Relaxed point defects in Er3Ni4Ge4 (Immm)

Each is one defect in a periodic cell, named by the atoms that it adds and removes. Nearby atoms may have rearranged, and its site needn't be the most stable one. Unless it was free, the lattice is the bulk crystal's, which may come from another functional.

One Ni vacancy (Er15Ge20Ni19), relaxed in r2SCAN:
54
Lattice="-6.0433 3.3248 -6.6595 -6.0433 3.3248 6.6595 -4.0288 13.299 0" pbc="T T T"
Er -6.043 6.531 -4.865
Er -10.069 13.304 -4.939
Ni -8.116 4.588 -4.356
Ni -8.052 8.67 -4.27
Ni -8.057 11.271 -4.295
Ni -8.049 15.308 -4.293
Ge -6.038 3.322 -3.856
Ge -6.048 9.97 -3.764
Ge -10.076 9.984 -3.746
Ge -8.072 6.665 -2.88
Ge -8.061 13.297 -2.897
Ni -6.041 7.901 -2.38
Ni -10.106 7.963 -2.38
Ni -6.046 11.986 -2.378
Ni -10.062 14.69 -2.388
Ni -10.079 12.043 -2.34
Er -12.047 16.701 -1.752
Er -4.054 3.403 -1.745
Er -8.06 9.972 -1.719
Ge -2.041 2.039 -0.032
Ge -1.991 4.603 0.028
Er -8.056 6.657 0.01
Er -3.991 6.661 0.027
Ge -10.072 8.681 -0.022
Ge -6.034 8.669 -0.004
Ge -10.09 11.248 0.028
Ge -6.049 11.257 -0.009
Er -12.078 13.303 0.005
Er -8.085 13.299 -0.011
Ge -14.074 15.353 -0.022
Ge -10.075 15.367 0.001
Ge -14.104 17.917 -0.009
Ge -6.033 4.642 0.114
Er -4.019 3.31 1.729
Er -8.057 9.957 1.726
Er -12.092 16.633 1.727
Ni -10.008 7.909 2.31
Ni -6.037 5.332 2.441
Ni -6.027 7.956 2.388
Ni -10.081 11.981 2.393
Ni -6.046 11.987 2.356
Ni -10.088 14.578 2.372
Ge -8.036 6.639 2.898
Ge -8.07 13.287 2.885
Ge -10.049 9.986 3.789
Ge -6.04 9.985 3.767
Ge -10.075 16.605 3.766
Ni -8.08 4.632 4.292
Ni -8.083 8.684 4.301
Ni -8.009 11.295 4.28
Ni -8.022 15.32 4.283
Er -10.069 13.292 4.935
Er -6.051 6.668 4.961
Er -10.083 16.624 6.627
